Relaxed structures: amorphous SiO2/HfO2 with an oxide layer of 75% Li and 25% Bi

Each slab has the added oxide between SiO2 below and HfO2 above. Learned potentials melted, quenched and relaxed it. DFT then relaxed only its middle, for up to 12 steps.

A slab (Bi2Hf24Li6O102Si24), relaxed in r2SCAN:
158
Lattice="10.5 0 0 0 10.5 0 0 0 28" pbc="T T F"
O 10.41 6.859 5.341
O 7.79 6.24 5.351
O 4.939 6.402 5.402
O 6.233 4.165 5.576
O 9.533 4.225 5.681
O 2.525 7.428 5.725
O 0.733 9.463 5.712
O 2.498 0.951 5.891
Si 6.339 5.727 5.906
Si 9.263 5.832 5.933
O 10.414 1.648 5.997
O 7.831 2.153 5.972
O 5.089 1.95 6.135
Si 0.988 7.881 6.061
Si 1.001 0.464 6.338
Si 6.422 2.822 6.443
Si 9.294 2.764 6.407
Si 3.802 6.824 6.518
Si 3.625 1.691 6.802
O 2.949 3.075 7.289
O 6.349 5.993 7.512
O 4.55 7.909 7.483
O 3.467 5.588 7.551
O 9.305 6.053 7.557
O 0.857 7.606 7.663
O 0.977 0.293 7.944
O 1.061 4.887 7.9
O 3.947 0.714 8.036
O 9.174 3.035 8.03
O 6.599 3.22 8.03
O 7.126 8.416 7.987
Si 2.572 4.368 8.163
Si 5.906 7.375 8.218
Si 0.24 6.236 8.293
O 9.079 9.995 8.676
O 6.504 0.295 8.78
Si 7.905 3.385 9.007
Si 7.565 9.588 9.006
Si 0.051 10.418 9.214
Si 4.978 0.599 9.28
O 2.657 4.118 9.731
O 0.489 6.574 9.85
O 5.723 7.092 9.793
O 8.166 4.649 10.028
O 7.913 2.145 10.08
O 0.607 9.217 10.125
O 4.431 9.88 10.149
O 10.413 1.194 10.186
O 4.98 1.931 10.2
O 7.376 8.976 10.529
Si 1.223 7.827 10.62
O 2.829 7.94 10.625
Si 9.152 1.731 11.05
Si 6.336 7.835 11.095
Si 2.867 4.029 11.317
Si 3.759 9.076 11.387
O 4.492 4.188 11.562
Si 8.709 4.464 11.584
Si 4.623 2.527 11.66
O 9.621 3.139 11.718
O 2.93 2.449 11.857
O 7.211 6.854 12.032
O 5.094 8.325 12.011
O 1.833 4.957 12.097
O 9.697 5.638 12.068
O 8.671 0.72 12.169
O 0.854 7.465 12.158
O 3.09 9.935 12.534
O 7.493 4.405 12.691
Si 0.671 5.92 12.708
Li 8.958 7.671 12.69
O 5.511 1.981 12.849
Li 2.444 1.027 13.409
Si 7.001 5.865 13.362
Li 6.842 2.872 13.883
O 5.587 5.798 14.03
O 9.741 8.81 13.97
Hf 8.786 0.113 14.056
O 7.292 9.173 14.138
Bi 5.33 0.144 14.179
O 0.733 6.014 14.278
O 8.141 6.391 14.374
O 10.418 0.892 14.845
Bi 1.434 8.258 14.76
Li 5.083 7.407 14.883
O 3.615 1.144 15.04
O 7.127 1.28 14.976
Li 4.163 5.077 14.966
Hf 8.383 8.045 15.519
O 3.298 7.044 15.575
Li 0.397 5.218 15.908
O 6.408 7.783 16.267
O 10.399 7.921 16.277
O 1.819 9.815 16.322
O 8.671 9.966 16.274
O 8.211 4.547 16.564
O 2.074 4.575 16.638
O 5.332 10.338 16.607
O 5.147 4.689 16.652
Hf 0.056 0.339 16.784
Hf 3.271 0.57 16.931
Hf 7.248 0.682 17.058
Hf 6.777 5.925 17.066
O 1.432 1.662 17.376
O 9.111 1.717 17.428
Hf 3.109 6.214 17.364
O 8.444 7.121 17.589
O 3.733 2.23 18.011
O 6.752 2.332 18.034
O 1.464 6.934 18.093
O 4.919 6.898 18.097
Hf 1.843 3.408 18.214
Hf 8.624 3.501 18.158
Hf 5.367 8.829 18.171
Hf 5.175 3.518 18.285
Hf 10.22 7.813 18.302
O 10.493 4.24 18.615
O 10.439 9.742 18.574
O 3.707 9.828 18.581
O 6.984 9.928 18.659
O 3.46 4.665 18.808
O 6.945 4.787 18.783
O 1.787 3.363 20.386
O 5.285 3.362 20.386
O 8.786 3.362 20.387
O 1.784 8.612 20.387
O 5.286 8.612 20.389
O 8.786 8.612 20.389
O 1.787 0.637 20.582
O 5.289 0.637 20.581
O 8.786 0.636 20.586
O 1.79 5.888 20.579
O 5.286 5.887 20.582
O 8.787 5.886 20.585
Hf 0.038 4.774 20.87
Hf 3.537 4.773 20.871
Hf 7.035 4.774 20.87
Hf 0.037 10.023 20.873
Hf 3.537 10.024 20.871
Hf 7.036 10.023 20.875
Hf 1.788 2.11 21.969
Hf 5.287 2.108 21.969
Hf 8.787 2.108 21.971
Hf 1.788 7.357 21.969
Hf 5.286 7.358 21.971
Hf 8.788 7.358 21.971
O 0.037 3.4 22.34
O 3.537 3.401 22.342
O 7.033 3.4 22.341
O 0.037 8.648 22.344
O 3.533 8.651 22.341
O 7.036 8.65 22.346
O 0.037 0.961 22.396
O 3.538 0.961 22.395
O 7.036 0.961 22.4
O 0.04 6.208 22.395
O 3.537 6.21 22.398
O 7.035 6.211 22.395

A slab (Bi2Hf24Li6O102Si24), relaxed in r2SCAN:
158
Lattice="10.5 0 0 0 10.5 0 0 0 28" pbc="T T F"
O 8.519 3.264 5.341
O 7.074 5.351 5.271
O 4.987 6.878 5.431
O 9.658 9.838 5.462
O 0.181 1.954 5.61
O 0.359 4.674 5.622
O 10.15 7.222 5.633
O 5.812 2.971 5.709
O 3.707 4.437 5.745
O 2.232 6.563 5.7
O 7.643 7.976 5.711
Si 7.146 3.866 5.939
Si 6.57 6.749 5.921
Si 9.993 3.36 6.033
Si 3.713 6.039 6.093
Si 9.18 8.419 6.138
Si 0.732 6.16 6.202
Si 0.029 0.477 6.261
O 3.584 1.677 6.354
Si 4.358 3.107 6.442
O 1.559 10.446 6.47
Si 2.772 0.63 7.312
O 6.54 6.491 7.509
O 9.819 3.483 7.644
O 7.267 3.893 7.564
O 9.779 0.637 7.706
O 3.912 6.239 7.697
O 0.684 6.24 7.832
O 9.44 8.628 7.757
O 3.672 9.899 7.914
O 4.418 3.445 8.013
O 2.139 1.494 8.54
Si 8.556 4.02 8.519
Si 5.299 6.483 8.521
O 8.817 5.601 8.842
Si 9.726 9.904 8.782
O 5.268 7.958 9.135
Si 10.31 6.2 9.227
Si 4.185 9.147 9.196
Si 4.439 3.895 9.543
O 5.36 5.266 9.62
O 8.406 9.9 9.72
O 0.566 10.218 9.689
O 2.84 8.559 9.85
O 8.393 3.177 9.883
Si 1.364 1.149 9.953
O 2.944 4.218 10.053
O 4.939 10.218 10.124
O 0.582 5.184 10.236
O 10.205 7.539 10.178
O 4.884 2.617 10.444
O 0.207 2.148 10.53
O 2.576 1.195 11.05
Si 9.209 2.473 11.096
Si 1.982 5.03 11.059
Si 8.231 10.061 11.327
O 2.77 6.443 11.372
Si 2.776 8.054 11.371
O 8.441 1.139 11.602
Si 3.952 1.922 11.611
Si 5.193 9.86 11.678
Si 10.363 7.926 11.814
O 6.77 9.567 11.891
O 1.391 8.57 12.016
O 4.151 8.646 12.102
O 9.338 9.171 12.072
O 4.781 0.735 12.414
O 9.184 3.452 12.413
O 1.605 4.375 12.458
O 3.757 3.033 12.716
Li 10.348 4.957 12.734
O 10.158 6.766 12.862
Li 5.149 4.378 13.255
O 6.644 3.374 13.441
Si 8.226 3.358 13.81
Hf 2.672 3.862 14.234
O 3.913 5.605 14.272
O 8.405 1.907 14.526
Bi 2.399 7.033 14.529
Bi 6.136 1.676 14.846
O 8.582 4.569 14.81
O 1.244 5.358 14.984
Li 9.865 5.989 14.981
O 4.35 3.142 15.286
Li 10.176 1.699 15.418
O 1.485 2.817 15.36
Li 6.577 6.606 15.394
O 2.451 7.668 16.529
O 6.59 2.828 16.625
O 6.88 7.954 16.574
O 6.714 0.185 16.742
O 10.041 0.175 16.826
O 6.431 5.376 16.777
O 9.966 8.144 16.788
O 9.837 2.912 16.856
Hf 1.022 4.141 16.917
O 9.874 5.446 16.878
O 2.834 10.419 16.895
Hf 4.824 4.104 17.018
O 2.986 4.957 16.962
Hf 8.222 4.123 17.124
Hf 8.25 9.282 17.215
Hf 1.179 9.288 17.279
Li 4.643 9.415 17.383
O 1.414 2.543 18.217
O 4.588 2.52 18.189
Hf 6.47 1.389 18.337
Hf 2.974 6.593 18.329
Hf 6.422 6.814 18.322
O 4.634 7.75 18.259
Hf 2.999 1.222 18.392
Hf 9.97 1.522 18.37
Hf 9.964 6.765 18.413
O 8.144 2.63 18.597
O 1.255 7.882 18.709
O 8.21 7.926 18.722
O 8.246 0.102 18.822
O 1.14 5.326 18.765
O 4.763 5.297 18.814
O 8.183 5.357 18.78
O 1.157 0.079 18.878
O 4.781 0.122 18.867
O 2.961 1.237 20.486
O 6.466 1.233 20.485
O 9.964 1.236 20.489
O 2.961 6.487 20.487
O 6.466 6.484 20.483
O 9.967 6.485 20.483
O 2.964 3.958 20.682
O 6.464 3.956 20.676
O 9.965 3.957 20.684
O 2.963 9.209 20.684
O 6.465 9.206 20.679
O 9.963 9.208 20.679
Hf 1.215 5.073 20.971
Hf 4.714 5.072 20.967
Hf 8.215 5.071 20.965
Hf 1.212 10.323 20.971
Hf 4.715 10.321 20.968
Hf 8.214 10.323 20.969
Hf 2.964 2.485 22.071
Hf 6.464 2.486 22.068
Hf 9.963 2.485 22.075
Hf 2.963 7.736 22.072
Hf 6.465 7.734 22.068
Hf 9.963 7.734 22.069
O 1.214 1.191 22.446
O 4.713 1.189 22.44
O 8.214 1.19 22.445
O 1.212 6.44 22.445
O 4.716 6.438 22.441
O 8.215 6.44 22.438
O 1.214 3.633 22.498
O 4.715 3.631 22.494
O 8.21 3.633 22.496
O 1.211 8.883 22.497
O 4.715 8.88 22.495
O 8.213 8.882 22.496

A slab (Bi2Hf24Li6O102Si24), relaxed in r2SCAN:
158
Lattice="10.5 0 0 0 10.5 0 0 0 28" pbc="T T F"
O 1.726 0.815 5.262
O 8.563 4.352 5.316
O 8.873 7.211 5.395
O 9.904 9.843 5.383
O 4.494 1.259 5.461
O 7.326 1.817 5.586
O 9.898 2.016 5.62
O 2.766 3.223 5.643
Si 0.227 0.651 5.924
O 5.592 3.574 5.867
O 6.58 5.995 5.924
Si 2.967 1.622 5.954
Si 8.563 2.838 6.001
Si 8.208 5.837 5.971
Si 5.797 2.002 6.129
O 1.761 5.754 6.148
Si 9.53 8.482 6.211
Si 2.728 4.519 6.597
Si 5.654 4.928 6.732
O 0.451 7.987 6.765
O 4.114 5.325 6.858
Si 1.43 6.865 7.299
O 8.553 8.902 7.424
O 0.432 0.506 7.54
O 2.876 1.287 7.548
O 8.64 5.703 7.542
O 8.455 3.114 7.615
O 5.712 1.647 7.699
O 2.737 7.598 7.929
O 2.188 3.916 8.012
O 6.353 4.644 8.179
O 4.343 9.745 8.198
Si 7.969 4.474 8.389
Si 1.719 0.686 8.523
O 0.811 6.047 8.551
Si 5.383 0.394 8.702
O 6.681 10.021 8.842
Si 3.245 8.776 8.873
Si 8.082 9.222 8.921
O 1.964 9.707 9.098
Si 1.786 4.931 9.249
O 9.117 10.265 9.616
O 3.194 5.514 9.828
O 8.111 7.869 9.778
O 1.58 1.494 9.938
O 8.159 4.436 9.991
O 5.063 0.892 10.207
O 3.739 8.108 10.257
O 0.905 4.569 10.576
Si 3.425 6.671 10.949
Si 8.977 0.028 11.207
O 6.442 2.801 11.198
O 9.805 6.626 11.345
Si 8.616 7.698 11.314
Si 1.317 0.923 11.469
Si 6.032 1.27 11.493
Si 7.573 3.917 11.452
O 7.481 0.485 11.551
O 10.181 1.004 11.629
Si 0.632 5.775 11.738
O 1.977 6.738 11.746
Li 0.209 3.28 11.876
O 4.701 6.38 11.858
O 9.237 9.084 11.92
O 1.965 10.028 11.952
O 7.236 7.473 12.096
O 8.827 3.412 12.308
O 6.83 5 12.407
O 1.793 2.097 12.506
Si 6.12 6.427 12.672
O 5.242 0.896 12.821
Li 3.762 10.228 12.762
O 0.385 4.985 13.063
Bi 1.259 9.007 13.838
O 5.843 6.93 14.147
Si 1.567 1.927 14.172
Hf 9.357 4.02 14.223
O 0.795 0.476 14.365
Li 4.781 1.537 14.511
O 3.216 9.367 14.474
Bi 6.434 9.248 14.56
O 0.476 2.959 14.659
O 2.975 2.194 14.916
O 8.761 5.604 15.148
O 8.351 2.582 15.172
Li 9.547 0.945 15.274
O 8.414 9.544 15.275
Li 5.647 6.256 15.779
O 5.213 10.284 15.988
Hf 3.387 9.341 16.646
O 4.358 7.438 16.687
O 1.849 7.826 16.704
O 6.879 4.261 16.822
O 1.766 4.38 16.84
O 4.244 4.367 16.78
O 6.95 7.612 16.757
O 2.346 0.606 16.924
Hf 2.89 2.756 16.973
Hf 8.315 5.764 17.096
O 7.486 0.639 17.221
O 10.058 1.568 17.174
Hf 8.342 2.592 17.18
Hf 2.96 5.95 17.283
Hf 8.341 9.181 17.269
O 9.474 7.353 17.521
O 9.381 4.253 17.74
O 4.627 2.22 18.012
Hf 5.838 0.617 18.345
O 4.579 9.466 18.342
O 9.995 9.645 18.258
Hf 0.883 0.695 18.358
Hf 5.62 4.165 18.358
Hf 5.627 7.62 18.399
Hf 0.686 7.889 18.401
Li 0.638 4.207 18.508
O 4.453 5.925 18.729
O 1.863 2.448 18.785
O 7.03 5.962 18.82
O 1.714 6.149 18.841
O 7.027 2.531 18.864
O 7.055 9.277 18.865
O 1.94 9.428 18.87
O 0.628 0.71 20.501
O 5.877 0.711 20.507
O 0.631 4.21 20.5
O 5.88 4.21 20.506
O 0.629 7.712 20.501
O 5.878 7.713 20.506
O 3.156 0.712 20.7
O 8.405 0.712 20.704
O 3.159 4.211 20.7
O 8.408 4.212 20.703
O 3.157 7.711 20.7
O 8.406 7.714 20.704
Hf 2.045 2.462 20.984
Hf 7.295 2.462 20.992
Hf 2.046 5.96 20.985
Hf 7.296 5.962 20.99
Hf 2.044 9.461 20.985
Hf 7.293 9.463 20.993
Hf 4.628 0.711 22.091
Hf 9.882 0.711 22.088
Hf 4.631 4.21 22.09
Hf 9.883 4.211 22.088
Hf 4.629 7.71 22.09
Hf 9.882 7.712 22.087
O 0.676 2.462 22.456
O 3.484 2.462 22.513
O 5.925 2.461 22.463
O 8.736 2.462 22.516
O 0.677 5.959 22.455
O 3.485 5.961 22.514
O 5.926 5.961 22.46
O 8.738 5.964 22.515
O 0.677 9.462 22.458
O 3.484 9.461 22.512
O 5.925 9.461 22.465
O 8.737 9.463 22.517

A slab (Bi2Hf24Li6O102Si24), relaxed in r2SCAN:
158
Lattice="10.5 0 0 0 10.5 0 0 0 28" pbc="T T F"
O 9.453 1.031 5.285
O 2.692 1.472 5.297
O 0.976 9.902 5.277
O 3.265 4.152 5.52
O 4.354 6.725 5.543
O 9.105 8.671 5.484
O 3.424 9.337 5.47
O 8.498 3.562 5.666
Si 9.963 10.041 5.796
O 0.69 3.065 5.915
Si 2.359 10.477 5.892
Si 2.338 2.895 6.047
O 5.934 4.643 5.955
O 8.193 6.123 6.01
Si 9.647 2.476 6.08
Si 4.397 5.188 6.158
Si 4.208 8.184 6.29
Si 7.524 4.675 6.395
Si 8.807 7.499 6.617
O 5.645 8.907 6.569
O 9.979 10.101 7.418
O 2.252 0.192 7.524
O 10.143 7.243 7.48
O 9.347 2.107 7.643
O 2.799 2.696 7.604
O 3.351 7.867 7.643
O 3.961 5.355 7.726
O 7.769 8.031 7.724
O 7.481 0.161 7.77
Si 6.704 9.219 7.753
O 7.533 4.379 7.981
Si 9.003 0.622 8.2
Si 2.952 1.328 8.469
Si 3.072 6.487 8.479
O 1.5 6.109 8.612
O 4.458 0.77 8.732
Si 10.464 6.418 8.815
O 9.729 4.985 9.105
O 5.957 9.163 9.192
Si 8.217 4.409 9.465
O 9.379 0.381 9.718
O 2.233 1.577 9.887
O 10.227 7.575 9.912
Si 5.052 10.305 9.888
O 3.535 6.876 9.993
O 7.859 2.894 10.081
O 7.78 5.494 10.604
O 3.821 9.521 10.612
O 6.015 0.803 10.782
Si 3.314 8.031 11.133
Si 7.191 1.885 11.209
Si 9.694 0.436 11.277
Si 1.899 1.919 11.437
Si 0.076 7.941 11.426
O 1.707 8.011 11.577
O 0.341 1.474 11.673
O 1.934 3.54 11.727
O 8.329 0.969 11.934
O 10.071 9.46 11.874
Si 8.303 5.866 12.138
O 9.597 6.935 12.252
O 6.59 2.752 12.392
O 4.287 7.73 12.363
O 2.805 1.109 12.485
O 4.362 3.927 12.499
O 8.886 4.479 12.739
Si 2.78 4.097 13.035
O 7.017 6.4 12.954
Si 5.482 3.208 13.44
O 2.901 5.64 13.444
Li 5.442 0.242 13.469
Hf 4.947 6.213 13.451
Li 10.355 9.785 13.876
O 2.327 3.125 14.248
O 4.873 2.047 14.359
Bi 9.959 3.787 14.357
O 5.933 4.438 14.404
Hf 2.834 1.113 14.537
O 6.855 0.055 14.606
O 8.279 2.471 14.834
O 4.21 10.122 14.826
O 1.38 10.263 14.764
Li 7.655 5.809 14.94
O 5.035 7.132 15.108
Li 3.44 8.429 15.142
O 9.412 0.031 15.314
Si 8.055 0.92 15.263
O 9.696 5.684 15.291
Hf 5.584 10.065 16.288
Bi 5.744 3.498 16.525
O 2.115 1.392 16.557
Hf 0.52 10.442 16.657
O 7.352 1.007 16.782
O 1.754 4.942 16.814
O 4.407 5.08 16.776
O 6.999 5.31 16.763
O 6.789 8.471 16.843
O 1.168 8.283 16.856
Hf 0.271 6.217 16.961
O 4.147 8.619 17.05
Hf 5.391 6.852 17.161
O 10.127 1.677 17.421
Li 0.625 3.268 17.459
O 4.66 0.745 17.585
O 9.83 4.519 17.773
O 9.2 6.932 18.069
O 9.463 9.864 18.08
Hf 3.029 4.856 18.341
Hf 2.611 8.264 18.341
Hf 8.516 1.237 18.427
Hf 2.967 1.556 18.367
O 4.284 3.149 18.424
Hf 8.14 5.087 18.424
Hf 8.033 8.512 18.427
O 4.002 6.697 18.625
O 1.894 10.213 18.748
Li 5.743 1.612 18.782
O 7.281 3.097 18.759
O 1.773 3.17 18.923
O 1.509 6.591 18.877
O 6.783 6.756 18.913
O 6.998 10.289 18.983
O 2.909 1.446 20.538
O 8.16 1.445 20.54
O 2.909 4.939 20.536
O 8.158 4.942 20.541
O 2.907 8.445 20.534
O 8.156 8.443 20.539
O 0.381 1.448 20.735
O 5.631 1.441 20.728
O 0.379 4.944 20.732
O 5.63 4.938 20.733
O 0.379 8.445 20.734
O 5.629 8.439 20.73
Hf 1.498 3.196 21.022
Hf 6.748 3.19 21.021
Hf 1.493 6.693 21.018
Hf 6.744 6.689 21.022
Hf 1.495 10.196 21.02
Hf 6.746 10.191 21.021
Hf 4.163 1.439 22.122
Hf 9.412 1.445 22.125
Hf 4.16 4.937 22.122
Hf 9.411 4.942 22.125
Hf 4.157 8.439 22.119
Hf 9.408 8.443 22.124
O 2.868 3.194 22.498
O 5.31 3.186 22.547
O 8.117 3.193 22.498
O 0.056 6.692 22.547
O 2.863 6.694 22.489
O 5.304 6.688 22.546
O 8.113 6.696 22.496
O 0.056 10.195 22.546
O 2.865 10.191 22.493
O 5.307 10.19 22.543
O 8.114 10.193 22.496
O 0.06 3.196 22.551

A slab (Bi2Hf24Li6O102Si24), relaxed in r2SCAN:
158
Lattice="10.5 0 0 0 10.5 0 0 0 28" pbc="T T F"
O 9.097 1.572 5.388
O 8.231 4.339 5.476
O 7.171 6.848 5.478
O 8.261 9.441 5.533
O 0.413 10.182 5.777
Si 9.341 0.075 6.039
O 5.529 4.785 6.148
O 3.192 10.084 6.129
Si 8.939 3.014 6.18
Si 7.1 5.345 6.158
Si 7.196 8.347 6.166
O 5.653 8.899 6.183
O 5.599 0.946 6.362
O 2.897 3.779 6.601
O 10.487 3.394 6.691
Si 4.717 10.113 6.749
Si 1.708 10.411 6.761
O 1.726 1.472 7.199
O 7.702 2.66 7.203
Si 4.393 4.19 7.207
Si 1.526 3.075 7.265
Si 6.295 1.896 7.5
O 9.164 0.213 7.657
O 7.541 5.536 7.718
O 7.702 8.119 7.695
O 5.116 2.912 7.902
O 1.435 9.415 8.017
O 4.138 5.215 8.439
O 4.487 10.1 8.358
O 6.744 0.899 8.692
Si 7.386 6.855 8.662
O 1.603 3.578 8.798
Si 8.28 0.438 8.977
O 5.848 6.997 9.161
Si 1.307 9.702 9.563
Si 4.849 5.846 9.749
O 0.919 0.741 9.772
O 8.507 6.98 9.839
O 8.153 9.585 9.848
O 8.97 1.523 9.965
Si 4.153 10.198 9.977
O 0.143 8.73 10.183
O 2.73 9.422 10.236
O 3.964 1.241 10.382
Si 1.541 3.845 10.381
Si 9.04 8.398 10.438
O 3.642 6.607 10.486
O 5.725 4.822 10.699
Si 10.364 1.431 10.802
O 1.318 5.386 10.832
O 3.022 3.551 10.935
O 0.373 2.946 11.055
O 5.131 9.563 11.106
Si 2.434 6.348 11.523
Si 3.62 2.216 11.648
O 1.678 7.638 12.044
O 8.989 8.402 12.044
O 10.327 0.454 12.086
Si 6.093 3.988 12.085
O 5.086 2.719 12.238
O 7.663 3.632 12.325
O 5.266 7.464 12.562
O 2.509 1.66 12.652
Hf 0.453 9.013 12.675
Si 4.949 9.075 12.671
O 3.197 5.733 12.861
Li 9.067 6.638 13.012
Li 7.943 9.79 13.077
O 5.753 5.037 13.315
O 9.812 4.976 13.398
Si 4.644 6.244 13.404
O 3.546 9.279 13.414
Si 8.767 3.738 13.616
O 6.127 9.743 13.59
O 9.685 2.434 13.844
O 10.364 7.771 14.1
Hf 1.045 1.633 14.198
O 1.012 10.071 14.243
O 8.123 6.959 14.646
O 1.885 3.427 14.791
Bi 1.005 5.383 14.831
O 7.828 4.072 14.907
O 4.696 6.517 14.969
O 8.444 9.521 14.973
Si 9.18 8.079 15.184
O 2.78 1.069 15.323
Hf 2.733 9.516 15.323
Hf 6.85 5.702 15.53
Hf 6.348 9.734 15.635
O 2.099 7.676 16.033
Bi 3.65 2.871 16.071
O 4.498 9.115 16.13
O 5.858 1.026 16.331
O 0.062 1.308 16.339
O 6.453 7.753 16.496
O 0.037 4.653 16.577
Li 9.383 2.973 16.74
O 5.429 4.816 16.717
O 9.797 7.958 16.676
Li 9.354 10.241 16.665
O 2.779 5.14 17.021
Hf 4.034 6.671 16.98
O 7.829 5.652 17.316
Li 9.568 6.126 17.323
O 2.165 9.997 17.345
O 7.651 9.966 17.543
O 2.419 2.63 17.768
O 7.772 2.788 17.87
Hf 1.035 1.09 18.026
Hf 1.177 8.176 17.988
Li 3.835 9.434 17.966
Hf 6.608 1.23 18.172
Hf 1.255 4.443 18.193
Hf 6.593 4.411 18.294
O 3.075 7.68 18.34
Hf 6.819 8.269 18.354
O 5.34 2.772 18.729
O 0.081 2.858 18.739
O 0.374 6.322 18.685
O 5.508 6.495 18.693
O 0.061 9.839 18.712
O 5.476 9.728 18.752
O 1.361 1.089 20.368
O 6.613 1.097 20.374
O 1.363 4.593 20.369
O 6.613 4.587 20.374
O 1.362 8.091 20.373
O 6.612 8.091 20.373
O 4.085 1.093 20.563
O 9.334 1.091 20.563
O 4.085 4.59 20.567
O 9.335 4.593 20.565
O 4.086 8.091 20.568
O 9.334 8.092 20.567
Hf 10.449 2.842 20.849
Hf 5.202 2.842 20.86
Hf 5.199 6.34 20.857
Hf 10.45 6.343 20.855
Hf 5.2 9.843 20.855
Hf 10.45 9.842 20.853
Hf 2.613 1.09 21.953
Hf 7.865 1.091 21.958
Hf 2.613 4.589 21.956
Hf 7.865 4.59 21.958
Hf 2.614 8.09 21.957
Hf 7.864 8.091 21.957
O 1.319 2.842 22.323
O 6.57 2.844 22.337
O 1.319 6.342 22.33
O 6.57 6.343 22.33
O 1.319 9.845 22.328
O 6.57 9.845 22.328
O 3.76 2.839 22.382
O 9.013 2.84 22.378
O 3.761 6.34 22.381
O 9.011 6.341 22.381
O 3.76 9.841 22.379
O 9.011 9.842 22.381

A slab (Bi2Hf24Li6O102Si24), relaxed in r2SCAN:
158
Lattice="10.5 0 0 0 10.5 0 0 0 28" pbc="T T F"
O 8.393 4.509 5.193
O 8.244 7.063 5.183
O 7.973 9.884 5.267
O 0.347 5.81 5.404
O 7.394 2.097 5.535
O 5.726 4.216 5.668
O 3.001 4.612 5.697
Si 9.213 5.822 5.719
O 9.852 1.128 5.871
Si 8.248 0.815 6.043
Si 7.237 3.66 5.971
Si 8.273 8.459 6.024
O 0.649 3.451 6.114
Si 1.443 4.853 6.207
O 4.195 2.248 6.304
Si 4.308 3.884 6.391
O 9.821 8.393 6.461
Si 0.405 1.994 6.751
O 1.873 1.411 7.002
O 9.158 5.789 7.346
O 1.326 9.439 7.271
Si 3.43 1.327 7.392
O 7.431 8.527 7.44
O 3.8 10.243 7.496
O 7.784 0.582 7.597
O 7.485 3.846 7.584
O 1.698 5.361 7.738
Si 0.031 8.687 7.864
O 4.382 4.26 7.995
O 10.147 2.132 8.147
O 3.086 7.684 8.058
Si 2.68 9.255 8.119
Si 8.338 4.94 8.442
Si 7.905 9.722 8.478
Si 1.965 6.646 8.677
O 0.535 7.417 8.734
O 9.495 9.501 8.808
O 3.798 1.893 8.864
Si 4.327 3.416 9.394
O 7.341 5.768 9.389
O 9.301 4.098 9.464
Si 9.755 2.546 9.643
O 2.344 9.611 9.668
O 7.102 9.984 9.833
O 5.79 3.673 10.055
O 2.278 6.297 10.189
O 8.585 1.639 10.317
O 0.578 2.288 10.581
O 3.314 3.731 10.629
Si 6.53 5.025 10.601
Li 2.542 1.558 10.714
Si 7.631 0.53 11.025
O 5.493 6.141 11.095
O 4.274 8.46 11.07
Si 2.842 9.258 11.205
Li 5.033 10.325 11.467
Si 1.431 6.623 11.568
O 10.364 6.681 11.563
O 6.31 1.094 11.713
O 7.584 4.643 11.757
O 3.166 0.163 11.857
O 1.796 8.236 11.934
Si 5.179 7.458 11.999
O 8.445 10.01 12.022
Li 10.078 8.51 12.058
Si 0.506 2.436 12.249
Si 3.01 4.122 12.248
Li 8.787 6.377 12.341
O 6.505 8.353 12.263
O 9.935 3.611 12.447
O 2.15 5.485 12.487
O 2.025 2.875 12.622
O 0.13 1.058 12.935
Si 8.46 3.956 12.998
O 4.318 4.121 13.191
Si 7.655 9.097 13.154
O 4.483 6.998 13.343
O 7.81 2.579 13.483
O 8.764 7.989 13.547
Bi 5.843 2.07 13.864
O 8.611 5.225 13.952
O 7.072 10.021 14.318
Bi 0.865 0.058 14.653
Hf 4.979 5.659 14.777
O 6.143 3.901 14.97
O 6.649 6.761 15.119
Hf 8.953 6.757 15.245
O 1.453 1.809 15.626
O 0.069 8.023 15.624
O 9.543 10.485 15.738
O 10.494 5.564 15.843
O 3.426 6.295 15.971
O 6.36 1.541 16.368
Hf 7.534 10.278 16.35
Hf 1.543 6.886 16.63
O 8.252 8.292 16.625
O 5.518 8.93 16.713
Hf 7.062 3.893 16.791
O 5.506 5.342 16.867
O 8.903 3.221 17.077
O 8.149 5.691 17.133
O 1.897 8.888 17.076
Hf 6.546 7.206 17.155
Hf 10.144 9.132 17.421
Hf 1.931 1.903 17.483
O 1.788 5.002 17.473
O 3.39 0.463 17.643
O 3.576 3.111 17.713
Hf 10.225 4.685 17.664
Hf 5.051 1.59 18.007
Hf 3.722 5.342 18.009
O 8.539 10.446 18.025
Hf 3.937 8.911 18.054
O 0.631 0.376 18.168
O 0.008 6.886 18.204
Li 9.086 1.796 18.285
O 6.063 3.344 18.399
O 5.113 7.08 18.518
O 0.694 3.084 18.56
O 2.658 7.131 18.573
O 5.604 10.368 18.79
Li 8.72 6.438 18.872
O 7.6 7.714 19.457
O 10.008 8.812 19.634
O 9.469 4.799 19.762
O 4.284 5.171 20.011
Hf 0.209 0.201 20.085
O 6.915 1.79 20.12
O 9.621 1.894 20.148
O 6.812 5.237 20.13
O 4.351 8.641 20.135
O 4.301 1.792 20.171
Hf 0.86 7.26 20.336
O 1.53 5.264 20.354
Hf 5.791 3.518 20.506
Hf 5.897 7.051 20.536
Hf 0.459 3.462 20.613
O 1.601 1.605 20.678
Hf 5.698 0.231 20.849
O 1.623 9.209 20.884
Hf 8.472 8.473 21.208
O 6.497 8.999 21.338
Hf 8.383 5.165 21.532
O 9.776 6.897 21.544
O 9.211 10.372 21.647
Hf 8.251 1.851 21.685
Hf 3.077 5.267 21.656
Hf 3.177 1.987 21.817
Hf 3.317 8.614 21.793
O 4.424 3.588 22.047
O 7.145 3.603 22.015
O 7.346 6.839 22.034
O 4.502 6.879 22.055
O 2.048 7.022 22.098
O 3.878 0.069 22.242
O 9.62 3.521 22.166
O 1.946 3.597 22.219
O 6.635 0.908 22.424
